Relaxed structures from a DFT study of the aqueous cleavage of the Si-N bond of Si(NHSiH3)2F-NHSiH3 (a cluster model of silicon nitride) by HF2⁻ with NH4⁺; 3 further explicit waters, its parts already together

They can include metastable forms and fragments. Learned potentials proposed many of the starting structures.

The reactants' complex (3 F, 23 H, 4 N, 3 O and 4 Si atoms, singlet), relaxed in B3LYP-D4 in a continuum of water:
37
pbc="F F F"
F -1.375 0.195 -0.498
Si 0.159 -0.002 -1.008
N 0.682 -1.476 -0.3
Si 1.831 -2.613 -0.945
N 0.242 -0.144 -2.702
Si 0.511 1.133 -3.849
N 0.931 1.431 -0.507
Si 2.619 1.813 -0.539
F 0.898 1.163 3.192
F 0.485 -0.997 2.553
N -2.221 -1.218 2.205
O -0.694 2.728 1.714
O -3.131 1.469 1.964
O -1.942 -2.855 -0.16
H 0.684 -1.423 0.732
H 1.912 -3.756 -0.003
H 3.194 -2.045 -1.115
H 1.363 -3.089 -2.268
H -0.001 -1.048 -3.111
H 0.411 0.538 -5.203
H -0.49 2.223 -3.719
H 1.854 1.742 -3.68
H 0.357 2.034 0.097
H 3.296 0.794 -1.375
H 3.219 1.797 0.821
H 2.857 3.161 -1.116
H 0.714 0.13 2.884
H -2.71 -1.67 2.983
H -2.31 -1.804 1.351
H -2.615 -0.262 2.052
H -1.203 -1.137 2.427
H -0.652 3.644 2.027
H -0.093 2.218 2.309
H -2.288 1.974 1.852
H -3.64 1.648 1.159
H -1.03 -2.503 -0.272
H -1.823 -3.794 0.048

The products' complex (3 F, 23 H, 4 N, 3 O and 4 Si atoms, singlet), relaxed in B3LYP-D4 in a continuum of water:
37
pbc="F F F"
F -2.251 0.161 -0.881
Si -0.613 0.692 -0.708
N -0.225 0.001 -2.241
Si -1.302 -0.779 -3.342
N -1.178 2.313 -0.403
Si -2.737 2.919 -0.882
N 0.439 -3.075 -0.262
Si 1.631 -2.915 -1.521
F 1.035 1.184 -0.46
F -0.473 -0.281 0.626
N 2.272 0.121 1.839
O 0.764 1.437 3.826
O -1.463 2.313 2.503
O 1.681 -2.622 2.2
H 0.734 0.12 -2.56
H -2.437 0.079 -3.769
H -0.516 -1.119 -4.558
H -1.876 -2.041 -2.807
H -0.221 -2.301 -0.164
H -2.683 4.399 -0.742
H -3.823 2.415 -0.007
H -3.093 2.608 -2.29
H 1.897 0.443 0.93
H 2.414 -1.684 -1.265
H 2.517 -4.102 -1.426
H 1.09 -2.859 -2.904
H -0.442 3.02 -0.382
H 3.275 0.322 1.891
H 1.77 0.633 2.602
H 2.112 -0.907 1.95
H 1.192 2.207 4.229
H -0.031 1.8 3.358
H -0.084 -3.953 -0.25
H -1.353 2.317 1.521
H -1.718 3.22 2.729
H 2.441 -3.217 2.29
H 1.254 -2.872 1.332

An intermediate (3 F, 23 H, 4 N, 3 O and 4 Si atoms, singlet), relaxed in B3LYP-D4 in a continuum of water:
37
pbc="F F F"
F -0.032 0.058 -2.195
Si 0.75 -0.648 -0.822
N 1.917 0.633 -0.824
Si 2.218 1.724 -2.143
N 0.804 -2.171 -1.627
Si 0.32 -2.525 -3.249
N -0.814 -0.35 0.137
Si -1.909 -1.777 0.334
F 1.433 -1.335 0.615
F -0.672 0.837 2.641
N 1.465 -0.527 3.281
O 0.859 2.582 1.278
O -2.94 1.983 2.029
O -2.516 1.819 -0.672
H 2.698 0.506 -0.179
H 3.458 2.47 -1.803
H 1.12 2.706 -2.314
H 2.436 1.042 -3.443
H 1.229 -2.939 -1.111
H 1.06 -1.736 -4.268
H -1.13 -2.314 -3.485
H 0.617 -3.964 -3.482
H -0.625 0.029 1.095
H -2.404 -2.145 -1.005
H -1.136 -2.862 0.964
H -3.015 -1.333 1.207
H -1.37 0.41 -0.318
H 1.326 -1.264 3.981
H 1.674 -0.949 2.36
H 0.581 0.049 3.158
H 2.245 0.071 3.573
H 0.283 1.999 1.824
H 1.183 1.988 0.573
H -2.085 1.573 2.328
H -2.932 2.882 2.392
H -2.761 1.948 0.278
H -3.333 1.532 -1.107

An intermediate (3 F, 23 H, 4 N, 3 O and 4 Si atoms, singlet), relaxed in B3LYP-D4 in a continuum of water:
37
pbc="F F F"
F -0.967 -1.827 -1.04
Si -0.192 -0.292 -0.733
N 1.002 -0.659 -2.021
Si 0.7 -1.873 -3.264
N -1.691 0.527 -1.102
Si -3.131 -0.189 -1.754
N 0.183 -0.801 0.875
Si -0.251 -2.29 1.624
F 0.607 1.265 -0.491
F 3.107 -1.368 -0.873
N -0.062 2.615 1.911
O 3.188 1.064 0.531
O -2.485 1.144 1.702
O 2.071 1.135 3.047
H 1.372 0.205 -2.429
H 0.828 -3.229 -2.689
H 1.76 -1.69 -4.288
H -0.615 -1.724 -3.926
H -1.609 1.532 -1.25
H -2.939 -0.897 -3.044
H -3.755 -1.138 -0.799
H -4.091 0.923 -1.989
H 0.745 -0.177 1.448
H 0.348 -3.488 0.978
H -1.719 -2.513 1.689
H 0.258 -2.237 3.022
H 2.206 -1.092 -1.338
H 0.213 2.533 0.922
H -0.135 3.6 2.183
H 0.67 2.132 2.48
H -0.987 2.14 2.011
H 3.355 0.169 0.175
H 2.334 1.3 0.116
H -2.283 0.886 0.773
H -3.29 1.68 1.641
H 2.658 1.554 3.694
H 2.597 1.081 2.21
